Relaxed structures from a DFT study of a Si dangling bond (backed by three Si, a model of the Pb1 centre) near the interface of SiO2 on Si(001) (model 3)

They can include metastable forms and reference structures, such as a clean host or a free molecule. Learned potentials proposed many of the starting structures, and made any amorphous part.

A periodic cell (H5O69Si133, net moment 1 μB), relaxed in HSE06:
207
Lattice="10.8886 0 0 0 10.8886 0 0.5359 0.1607 30.0152" pbc="T T T"
O 2.822 8.183 0.179
O 8.317 2.705 0.275
Si 4.412 4.109 0.643
Si 1.669 7.091 0.626
Si 3.94 9.306 0.649
Si 1.297 1.274 0.73
Si 7.251 1.557 0.791
Si 7.467 7.377 0.8
Si 9.156 9.101 0.767
Si 9.434 3.771 0.853
Si 2.835 5.41 1.867
Si 2.831 0.021 1.99
Si 8.329 5.514 1.995
Si 0.1 8.199 1.986
Si 5.586 8.205 1.964
Si 5.676 2.765 2.069
Si 8.305 10.842 2.113
Si 0.051 2.61 2.185
Si 4.227 1.381 3.342
Si 1.496 4.082 3.33
Si 4.229 6.761 3.28
Si 6.982 4.16 3.413
Si 9.721 6.787 3.394
Si 1.459 9.56 3.365
Si 6.846 9.564 3.424
Si 9.635 1.265 3.531
Si 2.857 8.149 4.649
Si 2.858 2.736 4.702
Si 0.171 5.429 4.745
Si 5.561 5.466 4.736
Si 8.283 8.165 4.7
Si 5.535 0.04 4.775
Si 8.294 2.736 4.767
Si 0.147 10.844 4.827
Si 1.504 1.376 6.099
Si 6.917 1.392 6.117
Si 4.21 4.094 6.084
Si 9.683 4.075 6.102
Si 1.524 6.812 6.074
Si 6.932 6.822 6.09
Si 4.177 9.517 6.07
Si 9.631 9.495 6.118
Si 8.3 5.44 7.43
Si 11.02 8.143 7.438
Si 5.56 8.185 7.44
Si 2.839 10.883 7.443
Si 0.138 2.717 7.469
Si 5.562 2.748 7.457
Si 2.863 5.457 7.453
Si 8.285 10.899 7.455
Si 4.197 1.374 8.783
Si 9.648 1.363 8.829
Si 1.502 4.084 8.807
Si 6.942 4.095 8.81
Si 4.218 6.822 8.823
Si 9.667 6.784 8.791
Si 1.469 9.525 8.799
Si 6.909 9.551 8.808
Si 8.286 8.152 10.11
Si 2.866 2.728 10.162
Si 8.282 2.731 10.19
Si 11.023 5.429 10.155
Si 5.592 5.455 10.168
Si 2.835 8.187 10.171
Si 5.542 10.933 10.15
Si 11.013 10.879 10.171
Si 1.509 1.358 11.51
Si 6.866 1.399 11.543
Si 4.235 4.09 11.525
Si 9.67 4.09 11.535
Si 1.494 6.78 11.516
Si 6.958 6.816 11.519
Si 9.619 9.498 11.479
Si 4.182 9.593 11.513
Si 10.957 8.106 12.824
Si 5.571 8.222 12.793
Si 8.206 10.838 12.793
Si 11.048 2.712 12.85
Si 2.9 5.451 12.881
Si 8.316 5.456 12.903
Si 2.845 10.932 12.939
Si 5.543 2.775 12.976
Si 9.591 1.311 14.048
Si 1.429 9.453 14.129
Si 1.546 4.056 14.22
Si 4.276 6.893 14.183
Si 6.875 9.519 14.233
Si 6.952 4.163 14.314
Si 9.652 6.804 14.306
Si 4.181 1.417 14.381
Si 10.871 10.765 15.384
Si 8.355 2.68 15.493
Si 2.821 8.179 15.502
Si 11.092 5.417 15.565
Si 5.757 5.76 15.627
Si 8.239 8.183 15.622
Si 5.574 10.899 15.649
Si 3.01 2.98 15.764
O 1.002 0.917 16.131
Si 10.055 3.693 16.709
Si 4.217 4.629 16.848
Si 7.259 1.143 16.891
Si 1.797 6.567 16.869
Si 4.018 9.622 16.875
Si 9.385 9.743 16.875
O 2.268 2.658 17.245
Si 6.915 7.106 17.248
Si 0.753 2.064 17.25
O 3.018 5.615 17.403
O 8.339 10.902 17.399
H 3.106 10.554 17.596
O 5.051 4.031 18.113
O 6.732 1.979 18.188
O 1.078 7.218 18.174
O 9.97 8.966 18.196
Si 5.39 8.527 18.377
O 11.138 1.278 18.566
Si 6.333 3.395 18.851
O 7.621 4.399 18.857
O 9.583 6.403 18.923
Si 10.616 7.664 18.921
Si 8.015 5.971 19.102
O 5.998 9.806 19.231
O 4.776 7.515 19.523
Si 10.901 1.248 20.155
O 5.855 3.127 20.355
O 11.034 8.12 20.414
O 9.32 1.189 20.542
O 4.681 0.791 20.726
O 0.674 2.591 20.722
O 7.733 6.256 20.691
Si 5.656 10.396 20.707
O 0.683 10.765 20.715
O 3.27 2.955 21.003
Si 4.58 7.665 21.128
Si 4.735 2.337 21.205
O 1.606 4.948 21.438
Si 10.925 9.425 21.36
O 7.036 10.877 21.368
O 3.064 7.241 21.482
O 4.913 9.204 21.523
Si 8.591 0.23 21.636
Si 1.807 3.33 21.59
O 9.346 9.691 21.613
O 5.562 6.704 21.968
Si 7.041 6.093 22.154
Si 2.351 6.069 22.333
O 6.977 4.546 22.64
O 5.232 2.503 22.737
O 0.779 9.159 22.758
O 8.75 0.9 23.085
O 1.582 2.798 23.092
O 3.494 5.254 23.134
O 7.779 6.933 23.33
O 1.367 6.71 23.433
Si 6.207 3.477 23.589
H 2.011 3.229 23.835
Si 0.683 8.077 23.948
O 10.049 7.75 24.288
O 7.218 2.543 24.429
Si 8.092 1.188 24.52
O 5.329 4.307 24.667
Si 3.931 5.099 24.668
Si 8.606 7.209 24.694
O 7.175 10.801 24.959
O 2.741 4.209 25.327
O 1.392 8.661 25.256
O 4.081 6.544 25.352
O 9.318 1.434 25.541
O 8.745 5.816 25.524
O 7.945 8.354 25.641
O 5.437 8.813 25.758
Si 6.882 9.54 25.94
H 2.868 10.605 25.913
O 0.767 2.677 26.18
Si 4.545 7.639 26.448
Si 2.158 9.437 26.445
Si 2.042 3.557 26.63
Si 10.162 2.228 26.656
O 9.368 3.607 26.992
Si 8.985 5.187 26.996
O 3.236 8.37 27.061
O 3.14 2.615 27.341
O 5.325 4.131 27.437
O 6.931 10.158 27.446
O 1.635 4.759 27.616
O 5.395 6.814 27.564
O 1.091 9.944 27.555
O 10.201 6.018 27.702
O 5.381 1.428 27.768
O 7.618 5.37 27.83
O 10.355 1.176 27.881
Si 4.586 2.809 28.028
Si 6.038 5.431 28.116
Si 6.16 0.212 28.514
Si 0.584 5.514 28.578
Si 11.032 10.759 28.58
O 9.933 9.739 29.207
O 1.388 6.703 29.317
O 5.109 10.178 29.33
H 7.719 7.291 29.385
O 7.218 0.911 29.506
O 4.418 3.116 29.609
O 10.9 4.448 29.636
O 5.789 5.338 29.721
H 2.386 2.379 29.774
O 0.977 0.341 29.877

A periodic cell (H5O69Si133, charge -1), relaxed in HSE06:
207
Lattice="10.8886 0 0 0 10.8886 0 0.5359 0.1607 30.0152" pbc="T T T"
O 2.831 8.181 0.174
O 8.326 2.702 0.272
Si 4.421 4.111 0.64
Si 1.678 7.089 0.627
Si 3.948 9.303 0.649
Si 1.303 1.273 0.728
Si 7.258 1.556 0.789
Si 7.477 7.374 0.8
Si 9.165 9.099 0.766
Si 9.442 3.767 0.857
Si 2.844 5.408 1.867
Si 2.837 0.018 1.989
Si 8.338 5.512 1.997
Si 0.109 8.197 1.987
Si 5.595 8.203 1.964
Si 5.684 2.765 2.067
Si 8.313 10.84 2.111
Si 0.059 2.605 2.186
Si 4.236 1.379 3.341
Si 1.506 4.078 3.33
Si 4.239 6.758 3.282
Si 6.991 4.156 3.415
Si 9.731 6.785 3.396
Si 1.468 9.556 3.368
Si 6.856 9.561 3.424
Si 9.643 1.26 3.532
Si 2.868 2.733 4.704
Si 0.183 5.425 4.747
Si 5.571 5.463 4.739
Si 2.868 8.146 4.652
Si 8.293 8.163 4.703
Si 5.545 0.037 4.775
Si 8.305 2.731 4.77
Si 0.156 10.842 4.83
Si 1.513 1.373 6.102
Si 6.927 1.388 6.119
Si 4.219 4.09 6.087
Si 9.697 4.069 6.105
Si 1.535 6.808 6.077
Si 6.944 6.819 6.093
Si 4.189 9.514 6.072
Si 9.641 9.491 6.122
Si 8.314 5.435 7.429
Si 0.143 8.139 7.441
Si 5.572 8.181 7.445
Si 2.849 10.88 7.445
Si 0.15 2.713 7.477
Si 5.573 2.743 7.46
Si 2.874 5.453 7.458
Si 8.296 10.895 7.46
Si 4.208 1.369 8.786
Si 9.659 1.358 8.838
Si 1.516 4.082 8.817
Si 6.958 4.09 8.809
Si 4.232 6.816 8.83
Si 9.68 6.778 8.793
Si 1.482 9.521 8.802
Si 6.922 9.546 8.815
Si 8.3 8.144 10.116
Si 2.884 2.724 10.17
Si 8.292 2.729 10.196
Si 5.612 5.449 10.17
Si 11.034 5.427 10.164
Si 2.847 8.183 10.176
Si 5.552 10.928 10.155
Si 11.025 10.87 10.177
Si 1.52 1.355 11.511
Si 6.874 1.394 11.549
Si 4.265 4.084 11.529
Si 9.679 4.088 11.544
Si 1.51 6.778 11.525
Si 6.974 6.809 11.529
Si 9.634 9.484 11.488
Si 4.194 9.587 11.522
Si 11.057 2.704 12.85
Si 10.968 8.095 12.845
Si 5.585 8.215 12.805
Si 8.219 10.831 12.788
Si 2.92 5.44 12.873
Si 8.328 5.454 12.922
Si 2.856 10.931 12.941
Si 5.569 2.774 12.996
Si 9.575 1.322 14.041
Si 1.438 9.46 14.138
Si 1.551 4.067 14.2
Si 4.288 6.88 14.189
Si 6.892 9.518 14.239
Si 6.999 4.136 14.349
Si 9.688 6.773 14.335
Si 4.186 1.418 14.388
Si 10.875 10.795 15.373
Si 8.478 2.728 15.546
Si 2.818 8.163 15.498
Si 11.064 5.307 15.592
Si 5.772 5.739 15.635
Si 8.266 8.18 15.626
Si 5.597 10.912 15.65
Si 2.986 2.982 15.755
O 0.971 0.989 16.09
Si 4.199 4.623 16.843
Si 1.76 6.537 16.835
Si 7.293 1.191 16.868
Si 4.026 9.618 16.855
Si 9.396 9.769 16.874
Si 9.943 3.827 17.019
Si 0.671 2.151 17.21
O 2.224 2.696 17.221
Si 6.927 7.105 17.246
O 3.015 5.629 17.386
O 8.333 10.912 17.396
H 3.111 10.551 17.571
O 5 4.019 18.127
O 1.058 7.214 18.146
O 6.73 2.005 18.174
O 9.984 9.004 18.203
Si 5.389 8.521 18.364
O 11.155 1.258 18.526
Si 6.287 3.395 18.863
Si 10.623 7.692 18.917
O 7.521 4.439 18.966
O 9.563 6.468 18.989
Si 8.008 5.989 19.118
O 5.982 9.799 19.239
O 4.775 7.507 19.518
Si 10.882 1.259 20.099
O 5.794 3.076 20.357
O 11.083 8.156 20.402
O 9.299 1.178 20.5
O 0.619 2.61 20.699
O 7.726 6.31 20.715
Si 5.646 10.374 20.715
O 0.679 10.804 20.721
O 4.643 0.746 20.772
O 3.219 2.91 21.04
Si 4.575 7.645 21.118
Si 4.689 2.3 21.22
Si 10.938 9.453 21.346
O 1.591 4.951 21.412
O 7.027 10.868 21.371
O 3.052 7.239 21.472
O 4.928 9.172 21.542
Si 8.587 0.23 21.606
Si 1.75 3.329 21.574
O 9.353 9.695 21.605
O 5.527 6.665 21.973
Si 7.022 6.089 22.151
Si 2.33 6.067 22.31
O 6.972 4.532 22.624
O 5.203 2.491 22.75
O 0.778 9.182 22.758
O 8.746 0.91 23.059
O 1.486 2.834 23.089
O 3.462 5.246 23.126
O 1.343 6.712 23.409
O 7.73 6.921 23.357
Si 6.194 3.47 23.573
H 1.954 3.248 23.817
Si 0.665 8.08 23.923
O 10.025 7.756 24.252
O 7.206 2.539 24.42
Si 8.093 1.191 24.494
Si 3.924 5.101 24.65
O 5.325 4.314 24.651
Si 8.595 7.208 24.688
O 7.189 10.797 24.949
O 2.744 4.212 25.331
O 4.079 6.548 25.334
O 1.364 8.635 25.255
O 9.319 1.444 25.519
O 8.762 5.819 25.524
O 7.95 8.35 25.653
O 5.441 8.817 25.751
Si 6.889 9.542 25.933
H 2.845 10.589 25.871
O 0.77 2.675 26.18
Si 4.546 7.64 26.43
Si 2.144 9.425 26.423
Si 10.161 2.226 26.642
Si 2.045 3.557 26.627
O 9.371 3.607 26.989
Si 8.991 5.187 26.993
O 3.235 8.371 27.041
O 3.142 2.614 27.341
O 5.328 4.129 27.429
O 6.934 10.162 27.439
O 5.392 6.812 27.548
O 1.093 9.943 27.543
O 1.637 4.756 27.617
O 10.203 6.015 27.711
O 5.382 1.427 27.767
O 7.618 5.371 27.82
O 10.348 1.167 27.863
Si 4.589 2.809 28.025
Si 6.038 5.432 28.105
Si 6.165 0.212 28.511
Si 0.589 5.511 28.581
Si 11.035 10.758 28.569
O 9.942 9.737 29.204
O 1.395 6.701 29.317
O 5.117 10.176 29.328
H 7.731 7.287 29.384
O 7.224 0.913 29.501
O 4.425 3.119 29.605
O 10.91 4.443 29.639
O 5.79 5.341 29.71
H 2.398 2.383 29.78
O 0.985 0.351 29.858

A periodic cell (H11O138Si266, charge +1), relaxed in HSE06:
415
Lattice="10.8886 10.8886 0 -10.8886 10.8886 0 0.5359 0.1607 30.0152" pbc="T T T"
O -8.072 8.187 0.181
O 2.823 8.183 0.179
O -2.565 2.7 0.274
O -2.571 13.592 0.279
Si 1.67 7.091 0.625
Si -6.953 9.308 0.65
Si 3.943 9.304 0.645
Si -6.477 14.999 0.64
Si 4.414 14.995 0.643
Si 1.664 17.982 0.625
Si -9.593 12.162 0.731
Si 1.296 12.158 0.723
Si -3.426 7.372 0.798
Si -1.737 9.1 0.763
Si -3.637 12.445 0.794
Si 7.255 12.443 0.786
Si -3.424 18.26 0.802
Si -1.735 19.99 0.765
Si -1.449 3.768 0.851
Si -1.454 14.66 0.854
Si 2.836 5.411 1.87
Si 2.836 16.3 1.864
Si -2.561 5.51 1.993
Si -5.304 8.204 1.962
Si 0.095 8.201 1.983
Si 5.586 8.203 1.966
Si -8.06 10.909 1.995
Si 2.833 10.909 1.987
Si -2.563 16.399 2
Si 0.095 19.09 1.989
Si -2.581 10.839 2.115
Si 8.308 10.841 2.115
Si -5.216 13.65 2.069
Si 5.676 13.646 2.066
Si 0.058 2.612 2.188
Si 0.058 13.5 2.181
Si 1.496 4.083 3.332
Si -6.661 6.761 3.277
Si 4.228 6.76 3.28
Si -6.662 12.268 3.341
Si 4.229 12.266 3.337
Si 1.499 14.971 3.325
Si -3.911 4.157 3.408
Si -1.169 6.784 3.389
Si -9.433 9.56 3.365
Si -4.043 9.563 3.421
Si 1.458 9.56 3.358
Si 6.846 9.564 3.422
Si -3.913 15.045 3.413
Si -1.168 17.673 3.393
Si -1.248 12.155 3.526
Si 9.639 12.156 3.529
Si -8.033 8.148 4.65
Si 2.854 8.149 4.648
Si 0.166 5.428 4.746
Si -5.329 5.466 4.733
Si -2.606 8.162 4.699
Si -8.032 13.621 4.706
Si 2.859 13.622 4.7
Si 0.172 16.314 4.743
Si -5.33 16.354 4.738
Si -2.606 19.052 4.7
Si -2.597 2.736 4.765
Si 0.147 10.842 4.824
Si -5.354 10.926 4.774
Si 5.534 10.928 4.774
Si -2.595 13.621 4.765
Si 0.146 21.732 4.828
Si -1.212 4.075 6.103
Si -3.958 6.819 6.087
Si 1.521 6.809 6.071
Si -6.712 9.514 6.068
Si -1.257 9.491 6.113
Si 4.175 9.517 6.065
Si -9.386 12.261 6.099
Si -3.971 12.277 6.114
Si 1.505 12.26 6.094
Si 6.915 12.28 6.113
Si -6.679 14.98 6.083
Si -1.205 14.96 6.098
Si 4.21 14.98 6.079
Si -3.958 17.71 6.088
Si 1.523 17.696 6.071
Si -1.258 20.381 6.117
Si -2.597 5.439 7.438
Si 0.129 8.139 7.437
Si -5.33 8.181 7.441
Si 5.557 8.186 7.438
Si -8.049 10.879 7.445
Si 2.838 10.882 7.444
Si -2.589 16.326 7.427
Si 0.132 19.028 7.436
Si 0.134 2.716 7.465
Si 2.86 5.454 7.452
Si -2.604 10.892 7.453
Si 8.284 10.898 7.452
Si -5.325 13.632 7.456
Si 0.139 13.6 7.465
Si 5.563 13.635 7.457
Si 2.864 16.341 7.452
Si 1.499 4.081 8.802
Si -1.223 6.781 8.794
Si 4.215 6.821 8.817
Si -3.979 9.545 8.807
Si 1.47 9.519 8.794
Si 6.905 9.552 8.802
Si -1.238 12.244 8.823
Si -6.688 12.257 8.781
Si 4.2 12.261 8.779
Si 9.645 12.252 8.824
Si -3.946 14.981 8.804
Si 1.504 14.966 8.802
Si 6.932 14.98 8.819
Si -1.225 17.672 8.787
Si 4.217 17.705 8.823
Si 1.467 20.408 8.797
Si -2.606 8.146 10.118
Si 8.284 8.156 10.106
Si 0.134 16.312 10.147
Si 0.134 5.423 10.157
Si 2.833 8.182 10.171
Si -5.344 10.925 10.153
Si 0.123 10.869 10.169
Si 5.543 10.934 10.153
Si -8.026 13.611 10.156
Si -2.606 13.613 10.182
Si 2.868 13.612 10.164
Si 8.281 13.619 10.193
Si -5.298 16.343 10.161
Si 5.578 16.34 10.186
Si 2.836 19.069 10.172
Si 0.124 21.77 10.164
Si -1.215 4.082 11.538
Si 4.23 4.09 11.509
Si -3.928 6.803 11.526
Si 1.496 6.771 11.514
Si 6.949 6.823 11.508
Si -1.262 9.488 11.487
Si 9.61 9.512 11.469
Si -6.707 9.584 11.513
Si 4.182 9.589 11.507
Si -9.377 12.239 11.504
Si 1.519 12.229 11.499
Si -4.015 12.284 11.54
Si 6.864 12.291 11.545
Si -1.225 14.979 11.523
Si 1.483 17.664 11.511
Si 4.217 14.968 11.552
Si 0.068 8.086 12.832
Si -5.322 8.207 12.795
Si 5.567 8.226 12.799
Si -2.685 10.826 12.801
Si 8.207 10.848 12.801
Si 0.153 13.582 12.823
Si 0.065 19.007 12.802
Si 0.169 2.702 12.851
Si -2.569 5.442 12.912
Si 2.904 5.443 12.882
Si -8.044 10.923 12.935
Si 2.847 10.919 12.941
Si -2.581 16.346 12.884
Si 2.871 16.345 12.908
Si -5.354 13.66 12.955
Si 5.547 13.664 12.995
Si -1.256 12.169 14.047
Si 1.444 9.428 14.123
Si 9.597 12.2 14.057
Si 1.426 20.334 14.12
Si 1.567 4.041 14.216
Si 4.271 6.893 14.182
Si -4.011 9.498 14.236
Si 6.867 9.535 14.233
Si 1.515 14.893 14.247
Si 4.276 17.772 14.2
Si -1.226 6.775 14.318
Si 6.968 15.042 14.336
Si -3.968 15.074 14.282
Si -1.273 17.733 14.269
Si -6.698 12.299 14.366
Si 4.185 12.29 14.381
Si 0.004 10.722 15.395
Si 10.88 10.759 15.383
Si -2.594 13.55 15.439
Si 2.82 8.164 15.524
Si 8.381 13.557 15.52
Si 2.834 19.088 15.504
Si 0.223 5.378 15.573
Si -5.126 5.754 15.644
Si 5.756 5.776 15.631
Si -2.653 8.156 15.626
Si 8.232 8.208 15.629
Si -5.31 10.89 15.639
Si 0.199 16.415 15.553
Si 5.577 10.903 15.673
Si 3.043 2.967 15.76
Si 3.025 13.85 15.772
O 1.058 0.889 16.092
O 1.047 11.711 16.192
Si -0.699 14.479 16.326
Si -0.779 3.647 16.766
Si 4.234 4.626 16.854
Si 1.797 6.54 16.882
Si -6.871 9.643 16.891
Si 4.023 9.613 16.886
Si -1.502 9.712 16.867
Si 9.393 9.756 16.889
Si -3.626 11.997 16.895
Si 7.266 12.04 16.915
Si 4.218 15.512 16.855
Si 1.835 17.491 16.889
Si 0.819 2.011 17.236
O 2.335 2.602 17.246
Si 0.804 12.901 17.249
Si -3.991 7.117 17.262
Si 6.926 7.11 17.25
O 2.296 13.52 17.268
O 3.025 5.594 17.416
O -2.528 10.892 17.389
O 8.344 10.907 17.42
O 3.01 16.491 17.408
H 3.117 10.538 17.62
H -7.784 10.584 17.594
H -1.195 4.043 18.122
O -5.796 14.921 18.105
O 5.007 14.882 18.123
O 1.061 7.175 18.185
O -0.895 8.966 18.188
O -4.128 12.863 18.172
O 6.746 12.886 18.207
O 1.091 18.12 18.18
O -0.917 19.849 18.2
Si -5.507 8.54 18.393
Si 5.401 8.528 18.385
O 0.298 1.225 18.547
O 0.147 12.304 18.576
Si -4.511 14.286 18.836
O -3.199 15.268 18.791
O -3.352 4.447 18.908
O -1.347 6.43 18.949
Si -0.279 7.657 18.932
Si 6.296 14.284 18.881
O -1.278 17.273 18.897
Si -0.267 18.554 18.93
Si -2.918 6.008 19.14
Si -2.849 16.848 19.088
O -4.89 9.819 19.239
O 6 9.816 19.228
O -6.123 7.526 19.533
O 4.799 7.511 19.527
Si 0.063 1.237 20.143
Si -0.044 12.176 20.177
O -4.968 14.031 20.345
O 0.151 8.132 20.412
O 5.808 13.998 20.374
O 0.141 19.002 20.422
O 9.372 12.092 20.54
O -1.621 12.098 20.558
O 0.745 2.588 20.667
O -3.187 6.306 20.722
Si -5.256 10.416 20.71
Si 5.68 10.395 20.715
O -10.171 10.752 20.717
O 0.642 10.786 20.661
O -6.201 11.721 20.691
O -3.136 17.103 20.675
O 4.672 11.653 20.759
O 0.63 13.495 20.771
O 3.231 13.799 21.033
O -7.564 13.918 20.963
Si -6.338 7.689 21.139
Si 4.611 7.655 21.135
Si 4.705 13.202 21.237
Si -6.119 13.263 21.183
Si 0.022 9.446 21.343
O 7.066 10.912 21.331
O 1.612 4.968 21.425
O -3.882 10.867 21.402
Si 0.051 20.314 21.369
O 3.088 7.256 21.482
O -6.041 9.242 21.509
O 4.979 9.184 21.539
O 1.602 15.832 21.457
O 3.039 18.129 21.478
Si 1.848 3.353 21.555
O -1.559 9.698 21.592
O 9.363 9.707 21.611
Si 8.619 11.142 21.628
Si 1.784 14.216 21.631
Si -2.327 11.118 21.654
O 5.584 6.669 21.954
O -5.349 6.758 21.999
Si -3.878 6.124 22.184
Si -3.821 16.964 22.15
Si 2.352 6.089 22.326
Si 2.346 16.958 22.348
O -3.956 4.568 22.639
O 0.767 9.201 22.742
O -5.636 13.404 22.72
O -3.874 15.423 22.652
O 5.212 13.387 22.761
O 0.789 20.041 22.764
O 1.63 2.787 23.045
O 3.485 5.269 23.134
O -2.145 11.778 23.102
O 8.758 11.806 23.08
O 1.556 13.696 23.134
O 3.499 16.148 23.139
O -3.08 17.823 23.306
O 1.359 6.746 23.406
O -3.128 6.944 23.36
O 1.368 17.597 23.452
Si -4.67 14.367 23.596
Si 6.191 14.373 23.598
H 2.034 3.22 23.802
Si 0.676 8.111 23.931
H 1.981 14.129 23.879
Si 0.69 18.969 23.964
O -0.847 7.777 24.268
O -0.834 18.649 24.303
O -3.678 13.425 24.445
O 7.223 13.447 24.418
Si -2.802 12.071 24.539
Si 8.091 12.087 24.515
Si 3.929 5.105 24.666
Si -2.276 7.222 24.708
O -5.558 15.205 24.655
O 5.319 15.194 24.685
Si 3.923 15.991 24.679
Si -2.28 18.103 24.689
O 7.17 10.811 24.945
O -3.717 10.796 24.972
O 1.389 8.691 25.237
O 2.743 4.206 25.319
O 2.727 15.102 25.329
O 1.403 19.559 25.264
O 4.079 6.548 25.352
O 4.071 17.434 25.364
O -2.119 5.825 25.526
O 9.312 12.327 25.542
O -2.151 16.71 25.519
O 7.931 8.359 25.621
O -1.572 12.32 25.553
O -2.931 8.358 25.668
O -5.446 8.804 25.764
O 5.427 8.823 25.755
Si 6.874 9.549 25.928
H -8.013 10.613 25.927
H 2.869 10.62 25.919
Si -4.006 9.537 25.957
O 0.766 2.675 26.169
O 0.76 13.57 26.191
Si 4.538 7.647 26.447
Si 2.153 9.452 26.44
Si -6.344 7.638 26.459
Si -8.723 9.445 26.458
Si 2.04 3.556 26.621
Si 2.036 14.45 26.637
Si -0.726 2.23 26.655
Si -0.734 13.121 26.668
O -1.514 3.612 26.994
Si -1.896 5.192 26.999
O -1.53 14.501 26.992
Si -1.91 16.082 26.994
O -7.647 8.377 27.073
O 3.224 8.375 27.052
O -7.751 13.505 27.336
O 3.139 13.508 27.34
O 6.931 10.165 27.435
O -5.572 15.03 27.434
O 5.327 15.019 27.442
O 1.082 9.954 27.549
O -3.964 10.158 27.46
O 1.63 4.758 27.606
O -5.496 6.813 27.574
O 5.386 6.825 27.566
O 1.633 15.652 27.624
O 1.095 20.838 27.565
O -0.688 6.024 27.715
O -0.692 16.912 27.697
O -3.27 5.373 27.823
O -5.507 12.326 27.77
O 5.377 12.318 27.772
O -3.278 16.269 27.826
O -0.531 1.179 27.88
O -0.539 12.073 27.896
Si -6.307 13.704 28.025
Si 4.583 13.699 28.03
Si -4.858 16.329 28.114
Si 6.041 16.318 28.119
Si -4.735 11.107 28.519
Si 6.162 11.1 28.509
Si 0.589 5.512 28.578
Si 0.136 10.76 28.582
Si 11.028 10.761 28.584
Si 0.578 16.41 28.577
O -0.963 9.736 29.204
O 9.928 9.738 29.206
O 1.399 6.698 29.316
O -5.792 10.19 29.334
O 5.114 10.173 29.326
O 1.382 17.599 29.317
H -3.176 7.285 29.383
H -3.173 18.172 29.387
O -3.676 11.803 29.512
O 7.221 11.798 29.502
O 0.02 4.446 29.638
O -6.48 14.013 29.606
O 4.408 14.008 29.611
O 0.002 15.347 29.636
O -5.103 16.23 29.72
O 5.799 16.22 29.725
H 2.385 2.369 29.767
H 2.379 13.254 29.756
O -9.927 11.23 29.89
O 0.968 11.219 29.886
